Relaxed structures from a DFT study of C on Ga's site at the As core of the 90° Shockley partial in GaAs (F-43m)

They can include metastable forms and reference structures, such as a clean host or a free molecule. Learned potentials proposed many of the starting structures, and made any amorphous part.

The defect in the dipole's cell (As288CGa287, charge +1), relaxed in r2SCAN:
576
Lattice="19.6274 -19.6999 0.0151 21.968 19.6999 -0.0305 0 0 16.0337" pbc="T T T"
As 20.427 -16.822 0.012
As 15.68 -13.53 0.011
Ga 17.997 -12.715 0.019
As 17.965 -10.254 0.019
As 11.015 -10.243 0.009
As 20.329 -6.967 0.019
As 27.195 -6.99 -0.001
Ga 29.503 -6.203 0.018
Ga 8.595 -6.109 0.017
Ga 15.697 -6.131 0.011
Ga 22.647 -6.144 0.01
As 8.501 -3.653 0.018
As 22.767 -3.69 0.001
As 29.56 -3.745 0.011
Ga 3.808 -2.864 0.015
Ga 25.088 -2.859 -0.005
Ga 1.103 0.416 0.021
As 35.447 2.829 0.004
As 21.146 2.858 -0.008
As 14.356 2.998 -0.009
Ga 16.642 3.738 -0.001
Ga 23.475 3.703 -0.009
Ga 37.757 3.711 -0.01
As 30.614 6.113 0.028
As 16.71 6.175 0.006
As 23.586 6.158 -0.004
Ga 19.004 6.983 -0.002
Ga 25.916 6.977 0.001
Ga 32.952 6.968 -0.005
As 12.124 9.407 -0.01
As 19.021 9.431 0.004
As 25.953 9.438 -0.002
Ga 14.424 10.197 0.028
Ga 21.32 10.259 -0.005
Ga 28.28 10.265 0.009
As 21.28 12.716 -0.009
As 28.248 12.729 -0.006
Ga 16.686 13.459 -0.01
Ga 23.583 13.542 -0.012
As 23.472 15.999 -0.021
Ga 18.847 16.796 -0.021
As 3.442 -0.411 0.077
Ga 7.904 0.402 0.058
Ga 30.595 3.626 0.082
As 14.402 12.638 0.069
Ga 31.872 -3.017 0.214
Ga 13.886 0.617 0.269
As 32.43 -0.626 0.722
Ga 11.64 0.61 1.304
As 34.722 -0.619 1.74
As 12.244 -3.564 1.85
Ga 12.178 -6.044 1.942
As 28.794 -0.473 1.948
Ga 24.332 0.429 1.931
As 10.963 2.932 1.897
Ga 8.687 7.016 1.94
As 16.978 -16.818 2.012
Ga 19.28 -15.986 2.017
As 19.167 -13.533 2.014
As 26.025 -13.494 1.981
Ga 14.472 -12.743 2.017
Ga 21.466 -12.7 2
As 14.472 -10.26 2.009
As 28.264 -10.253 1.973
As 21.423 -10.249 1.957
Ga 30.587 -9.511 1.994
Ga 9.837 -9.382 2.022
Ga 16.796 -9.425 2.025
Ga 23.723 -9.429 1.997
As 30.599 -7.083 2.007
As 16.839 -6.961 2.022
As 23.77 -6.979 2.007
As 9.832 -6.89 2.015
Ga 26.074 -6.169 2.001
Ga 19.171 -6.149 2.024
As 5.023 -3.663 2.028
As 19.311 -3.697 2.017
As 26.169 -3.714 1.998
Ga 35.104 -3.039 2.007
Ga 21.646 -2.856 2.003
Ga 28.474 -2.929 2.012
Ga 14.686 -2.806 1.977
As 21.977 -0.412 1.983
Ga 17.509 0.385 2.021
Ga 39.268 0.428 1.971
As 17.722 2.847 1.998
As 4.217 2.903 1.986
As 24.643 2.874 1.986
Ga 34.156 3.576 2.008
Ga 20.022 3.687 2
Ga 27.016 3.674 1.996
Ga 6.479 3.763 1.956
Ga 13.208 3.816 1.97
As 20.131 6.144 2.001
As 27.097 6.143 1.999
As 34.105 6.078 1.994
As 13.264 6.235 2.004
Ga 29.445 6.95 2.038
Ga 15.572 6.972 2.012
Ga 22.438 6.983 2.002
As 15.573 9.41 2.029
As 22.476 9.441 2.001
As 29.479 9.437 2.01
Ga 17.865 10.232 2.01
Ga 24.792 10.271 2.002
As 17.829 12.682 2.007
As 24.762 12.733 1.996
Ga 20.114 13.519 1.996
Ga 27.08 13.574 2.002
As 20.002 15.974 1.983
Ga 22.282 16.815 1.98
As 21.954 19.274 1.985
Ga 32.887 -6.308 2.114
Ga 7.341 -2.782 2.064
As 15.211 -0.4 2.058
Ga 4.636 0.444 2.059
As 31.712 2.775 2.137
As 32.851 -3.876 2.238
As 7.02 -0.326 2.201
Ga 31.039 0.399 2.453
As 11.754 -0.359 3.634
Ga 11.192 -2.747 3.912
As 38.071 -0.433 3.913
Ga 27.651 0.409 3.903
Ga 35.689 0.412 3.878
Ga 9.846 3.807 3.922
As 9.827 6.24 3.94
As 20.433 -16.82 4.018
Ga 22.72 -15.979 4.021
As 15.674 -13.545 4.015
As 22.603 -13.525 4.013
Ga 17.993 -12.721 4.014
Ga 24.897 -12.715 4.006
As 10.988 -10.258 4.026
As 17.971 -10.262 4.013
As 24.84 -10.269 4.007
Ga 27.14 -9.476 3.997
Ga 13.305 -9.38 4.005
Ga 20.283 -9.437 4.011
As 20.333 -6.985 4.01
As 27.154 -7.043 4.005
As 13.323 -6.894 3.983
Ga 29.464 -6.333 4.011
Ga 15.675 -6.102 4.021
Ga 22.643 -6.147 4.007
Ga 8.675 -5.994 4.027
As 29.46 -3.919 4.001
As 36.232 -3.774 4.031
As 22.765 -3.696 4.002
As 15.779 -3.64 4.029
As 8.7 -3.484 4.03
Ga 3.783 -2.865 4.019
Ga 18.16 -2.851 4.017
Ga 25.079 -2.87 3.998
As 3.442 -0.403 4.018
As 25.351 -0.419 3.973
Ga 1.121 0.423 3.995
Ga 14.055 0.394 4.048
Ga 20.878 0.418 4.022
As 28.154 2.832 4.024
As 14.284 2.865 3.956
As 21.16 2.868 4.003
As 35.414 2.856 3.996
As 7.558 3.01 3.989
Ga 16.586 3.661 4.001
Ga 23.491 3.703 3.995
Ga 37.75 3.696 3.978
As 16.683 6.12 4.011
As 23.602 6.164 4
Ga 32.945 6.949 4.008
Ga 12.123 7.015 4.002
Ga 18.982 6.95 4.006
Ga 25.934 6.99 4.002
As 12.098 9.443 4.009
As 19.01 9.405 4.007
As 25.982 9.46 4.001
Ga 14.418 10.186 4.037
Ga 21.309 10.246 4.005
Ga 28.316 10.306 4.01
As 21.272 12.703 4
As 28.31 12.79 3.999
Ga 16.684 13.474 4.019
Ga 23.573 13.534 3.996
As 23.456 15.991 3.987
Ga 18.847 16.813 3.98
As 18.53 -0.414 4.074
Ga 30.574 3.616 4.132
As 30.602 6.102 4.073
As 14.416 12.616 4.078
Ga 31.67 -3.045 4.242
Ga 8.062 0.619 4.286
As 31.157 -0.639 4.771
Ga 10.303 0.605 5.322
As 28.854 -0.621 5.762
As 34.776 -0.482 5.927
Ga 39.246 0.416 5.927
As 10.933 2.928 5.901
As 16.955 -16.826 6.015
Ga 19.265 -15.998 6.019
As 19.157 -13.541 6.019
As 26.023 -13.491 6.031
Ga 14.509 -12.701 6.018
Ga 21.459 -12.709 6.028
As 28.267 -10.255 6.016
As 14.49 -10.233 6.005
Ga 30.581 -9.486 6.037
Ga 9.837 -9.386 6.038
Ga 16.812 -9.416 6.004
Ga 23.715 -9.44 6.018
As 30.596 -7.056 6.039
As 16.853 -6.961 6.007
As 23.756 -6.992 6.01
As 9.831 -6.895 6.03
Ga 26.06 -6.198 6.01
Ga 19.182 -6.15 6.001
Ga 12.174 -6.047 6.008
As 26.129 -3.754 6.01
As 4.998 -3.694 6.013
As 19.322 -3.702 6.008
As 12.231 -3.561 6.006
Ga 28.429 -3.024 5.986
Ga 21.656 -2.863 6.007
Ga 35.077 -2.948 6.018
Ga 7.302 -2.801 6.013
As 21.993 -0.419 6.018
Ga 24.311 0.44 5.998
As 17.701 2.843 6.017
As 4.214 2.91 6.026
As 24.626 2.884 6.009
Ga 13.227 3.71 5.968
Ga 20.016 3.676 6.007
Ga 26.983 3.702 6.003
Ga 34.236 3.693 6.038
Ga 6.486 3.767 6.022
As 20.126 6.137 6.01
As 13.25 6.16 5.987
As 27.086 6.163 6.015
As 34.158 6.156 6.012
Ga 15.552 6.946 6.014
Ga 8.692 7.007 5.966
Ga 22.437 6.971 6.005
As 15.566 9.391 6.034
As 22.473 9.43 6.006
As 29.474 9.455 6.027
Ga 17.863 10.213 6.009
Ga 24.789 10.257 6.004
As 17.836 12.66 6.01
As 24.753 12.716 5.999
Ga 20.114 13.524 6.001
Ga 27.067 13.551 5.996
As 20.003 15.984 5.989
Ga 22.285 16.825 5.989
As 21.971 19.286 5.965
As 21.415 -10.256 6.067
Ga 32.895 -6.296 6.093
Ga 14.642 -2.779 6.057
As 6.741 -0.388 6.092
Ga 4.46 0.436 6.061
Ga 17.333 0.395 6.081
Ga 29.43 6.978 6.051
As 32.864 -3.861 6.173
As 14.934 -0.334 6.199
As 31.911 2.826 6.152
Ga 32.552 0.443 6.461
As 10.194 -0.382 7.632
Ga 10.812 -2.768 7.91
As 25.512 -0.42 7.939
Ga 27.906 0.421 7.897
Ga 35.929 0.39 7.883
Ga 9.868 3.772 7.923
As 20.427 -16.822 8.024
Ga 22.702 -15.957 8.049
As 15.68 -13.53 8.026
Ga 17.997 -12.715 8.02
Ga 24.888 -12.668 8.027
As 17.966 -10.254 8.013
Ga 13.359 -9.408 8.034
Ga 27.134 -9.434 8.029
As 20.33 -6.969 8.01
As 27.195 -6.989 8.016
As 13.358 -6.938 7.993
Ga 29.504 -6.202 8.036
Ga 8.595 -6.109 8.034
Ga 15.697 -6.132 8.007
Ga 22.647 -6.144 8.011
As 36.225 -3.797 8.006
As 8.501 -3.652 8.032
As 15.835 -3.684 8.016
As 22.767 -3.691 8.017
As 29.561 -3.744 8.03
Ga 3.808 -2.863 8.03
Ga 18.206 -2.915 8.039
Ga 25.088 -2.859 8.007
As 18.545 -0.462 8.032
As 38.224 -0.437 7.966
Ga 1.104 0.416 8.037
Ga 20.858 0.407 8.007
As 35.447 2.828 8.02
As 7.623 2.884 7.997
As 21.146 2.858 8.016
As 28.193 2.86 7.984
As 14.357 2.997 8.005
Ga 16.642 3.738 8.016
Ga 23.475 3.703 8.013
Ga 37.756 3.711 8.002
As 9.834 6.206 7.959
As 16.71 6.175 8.021
As 23.586 6.158 8.015
Ga 12.134 6.976 7.991
Ga 19.004 6.983 8.014
Ga 25.916 6.976 8.02
Ga 32.953 6.968 8.021
As 12.124 9.407 8
As 19.021 9.431 8.018
As 25.954 9.438 8.016
Ga 14.424 10.197 8.04
Ga 21.32 10.26 8.01
Ga 28.28 10.265 8.028
As 21.28 12.716 8.006
As 28.248 12.729 8.011
Ga 16.686 13.459 8.007
Ga 23.583 13.542 8.004
As 23.472 15.999 7.994
Ga 18.847 16.795 7.996
As 22.589 -13.474 8.065
As 11.015 -10.244 8.051
As 24.803 -10.228 8.058
Ga 20.255 -9.408 8.096
As 3.443 -0.411 8.094
Ga 7.903 0.402 8.072
Ga 30.595 3.625 8.104
As 30.615 6.112 8.05
As 14.402 12.638 8.084
Ga 31.873 -3.016 8.233
Ga 13.886 0.616 8.286
As 32.431 -0.625 8.742
Ga 11.64 0.609 9.317
As 34.724 -0.61 9.763
As 12.24 -3.561 9.868
As 10.966 2.931 9.909
As 16.982 -16.813 10.026
Ga 19.287 -16 10.031
As 19.167 -13.543 10.018
As 26.042 -13.504 10.002
Ga 14.494 -12.729 10.038
As 28.298 -10.259 10.003
Ga 30.611 -9.51 10.015
Ga 9.831 -9.381 10.049
Ga 16.901 -9.402 10.042
As 30.605 -7.082 10.024
As 16.832 -6.954 10.033
As 23.777 -6.973 10.014
As 9.831 -6.89 10.033
Ga 19.184 -6.252 10.04
Ga 26.087 -6.166 10.019
Ga 12.178 -6.041 9.959
As 5.023 -3.666 10.042
As 26.167 -3.715 10.013
Ga 35.106 -3.033 10.026
Ga 21.646 -2.879 10.025
Ga 28.473 -2.928 10.031
Ga 14.681 -2.806 9.995
As 28.794 -0.472 9.966
As 21.977 -0.429 10.007
Ga 24.33 0.419 9.952
Ga 39.271 0.43 9.989
As 4.233 2.879 10.014
As 17.719 2.853 10.021
As 24.641 2.867 10.006
Ga 34.168 3.585 10.029
Ga 20.02 3.69 10.021
Ga 27.014 3.67 10.015
Ga 6.49 3.754 9.977
Ga 13.21 3.817 9.984
As 20.129 6.146 10.019
As 27.095 6.14 10.018
As 34.122 6.088 10.016
As 13.267 6.235 10.016
Ga 8.702 7.009 9.961
Ga 15.574 6.975 10.026
Ga 22.437 6.983 10.019
As 15.577 9.412 10.041
As 22.473 9.441 10.017
As 29.475 9.437 10.032
Ga 17.868 10.234 10.024
Ga 24.789 10.271 10.018
As 17.83 12.682 10.023
As 24.761 12.732 10.012
Ga 20.115 13.519 10.012
Ga 27.079 13.572 10.018
As 20.003 15.974 10
Ga 22.283 16.813 9.996
As 21.955 19.273 10
Ga 21.433 -12.666 10.099
As 14.546 -10.249 10.057
Ga 23.682 -9.407 10.096
Ga 32.892 -6.305 10.131
As 19.329 -3.769 10.067
Ga 7.343 -2.787 10.079
As 15.209 -0.4 10.077
Ga 4.643 0.425 10.08
Ga 17.504 0.395 10.05
Ga 29.444 6.949 10.058
As 7.027 -0.333 10.217
As 31.719 2.778 10.157
As 21.283 -10.143 10.3
As 32.855 -3.873 10.256
Ga 31.039 0.402 10.473
As 11.752 -0.358 11.649
Ga 11.187 -2.745 11.929
As 38.076 -0.43 11.931
Ga 27.641 0.398 11.92
Ga 35.704 0.434 11.897
Ga 9.856 3.8 11.939
As 20.437 -16.829 12.034
Ga 22.729 -16.008 12.038
As 22.625 -13.551 12.03
As 15.736 -13.478 12.031
Ga 18.092 -12.675 12.031
Ga 24.917 -12.728 12.023
As 11.004 -10.254 12.043
As 24.876 -10.28 12.024
As 18.299 -10.146 12.031
Ga 27.172 -9.473 12.014
Ga 13.33 -9.379 12.022
C 20.294 -9.44 12.031
As 20.315 -7.324 12.028
As 27.162 -7.042 12.022
As 13.324 -6.892 11.999
Ga 22.624 -6.251 12.024
Ga 29.474 -6.332 12.028
Ga 15.672 -6.099 12.037
Ga 8.673 -5.994 12.044
As 29.462 -3.917 12.018
As 22.731 -3.769 12.019
As 36.236 -3.771 12.048
As 15.778 -3.64 12.046
As 8.698 -3.487 12.047
Ga 3.783 -2.877 12.035
Ga 18.167 -2.872 12.034
Ga 25.055 -2.909 12.014
As 3.442 -0.419 12.034
As 25.34 -0.446 11.99
Ga 1.124 0.413 12.011
Ga 20.876 0.41 12.039
As 28.152 2.824 12.041
As 14.282 2.867 11.973
As 21.158 2.862 12.02
As 35.444 2.888 12.014
As 7.571 3 12.006
Ga 16.581 3.672 12.018
Ga 23.489 3.699 12.012
Ga 37.788 3.74 11.995
As 16.681 6.128 12.028
As 9.843 6.232 11.957
As 23.599 6.161 12.017
Ga 12.135 7.014 12.019
Ga 18.98 6.953 12.022
Ga 25.93 6.988 12.018
Ga 32.951 6.953 12.025
As 12.121 9.442 12.026
As 19.009 9.407 12.024
As 25.975 9.458 12.017
Ga 21.308 10.245 12.022
Ga 28.308 10.305 12.027
As 21.271 12.702 12.017
As 28.308 12.789 12.016
Ga 16.688 13.477 12.035
Ga 23.572 13.53 12.013
As 23.454 15.986 12.003
Ga 18.85 16.815 11.997
As 18.53 -0.429 12.092
Ga 14.051 0.396 12.064
Ga 30.575 3.615 12.15
As 30.606 6.103 12.09
Ga 14.435 10.188 12.054
As 14.421 12.618 12.095
Ga 31.672 -3.042 12.26
Ga 8.066 0.609 12.304
As 31.156 -0.636 12.789
Ga 10.305 0.601 13.344
As 21.276 -10.149 13.761
As 28.853 -0.621 13.78
As 34.779 -0.472 13.938
Ga 39.249 0.419 13.943
As 10.936 2.924 13.922
As 16.96 -16.821 14.034
Ga 19.272 -16.012 14.038
As 19.157 -13.551 14.048
As 26.041 -13.502 14.044
Ga 14.531 -12.687 14.031
Ga 21.425 -12.674 13.962
As 28.3 -10.261 14.02
As 14.564 -10.223 13.99
Ga 30.606 -9.485 14.049
Ga 9.831 -9.386 14.045
Ga 16.915 -9.393 14.02
Ga 23.675 -9.416 13.953
As 16.845 -6.953 14.029
As 23.763 -6.985 14.038
As 9.83 -6.895 14.045
Ga 19.194 -6.25 14.019
Ga 26.073 -6.195 14.026
Ga 12.174 -6.043 14.023
As 19.34 -3.773 13.99
As 26.127 -3.755 14.029
As 4.998 -3.697 14.032
As 12.227 -3.559 14.021
Ga 28.428 -3.024 14.002
Ga 21.656 -2.885 14.019
Ga 35.08 -2.941 14.032
Ga 7.303 -2.807 14.031
As 21.992 -0.437 14.028
Ga 24.309 0.431 14.011
As 17.698 2.85 14.027
As 4.23 2.884 14.032
As 24.624 2.877 14.023
Ga 13.229 3.71 13.987
Ga 20.014 3.678 14.02
Ga 26.98 3.699 14.017
Ga 6.497 3.756 14.035
As 20.124 6.139 14.026
As 13.253 6.16 14.008
As 27.084 6.161 14.029
As 34.175 6.166 14.024
Ga 15.554 6.95 14.035
Ga 8.708 7 13.979
Ga 22.435 6.971 14.021
As 22.47 9.43 14.023
As 29.469 9.455 14.038
Ga 17.866 10.214 14.029
Ga 24.786 10.256 14.021
As 17.838 12.661 14.027
As 24.751 12.715 14.016
Ga 20.115 13.524 14.019
Ga 27.066 13.549 14.014
As 20.004 15.984 14.006
Ga 22.286 16.823 14.007
As 21.972 19.285 13.983
As 30.603 -7.055 14.056
Ga 32.9 -6.293 14.109
Ga 14.637 -2.778 14.072
As 6.746 -0.396 14.111
Ga 4.465 0.416 14.074
Ga 17.328 0.403 14.086
Ga 34.248 3.702 14.053
Ga 29.428 6.978 14.065
As 15.57 9.393 14.056
As 32.868 -3.857 14.189
As 14.93 -0.332 14.214
As 31.92 2.832 14.166
Ga 32.554 0.448 14.476
As 10.195 -0.383 15.654
Ga 10.812 -2.769 15.93
Ga 27.905 0.422 15.914
Ga 35.929 0.391 15.898
Ga 9.868 3.771 15.943
Ga 22.703 -15.957 16.021
As 22.589 -13.474 15.998
Ga 24.888 -12.669 16.022
As 24.803 -10.228 15.99
Ga 13.359 -9.407 16.012
Ga 20.253 -9.406 15.967
Ga 27.134 -9.435 15.998
As 13.358 -6.937 16.004
As 36.225 -3.797 16.02
As 15.834 -3.684 16.025
Ga 18.206 -2.915 16.012
As 18.544 -0.462 16.018
As 25.512 -0.419 15.955
As 38.224 -0.437 15.981
Ga 20.858 0.407 16.011
As 7.623 2.884 16.017
As 28.193 2.861 15.998
As 9.834 6.205 15.98
Ga 12.134 6.976 16.01
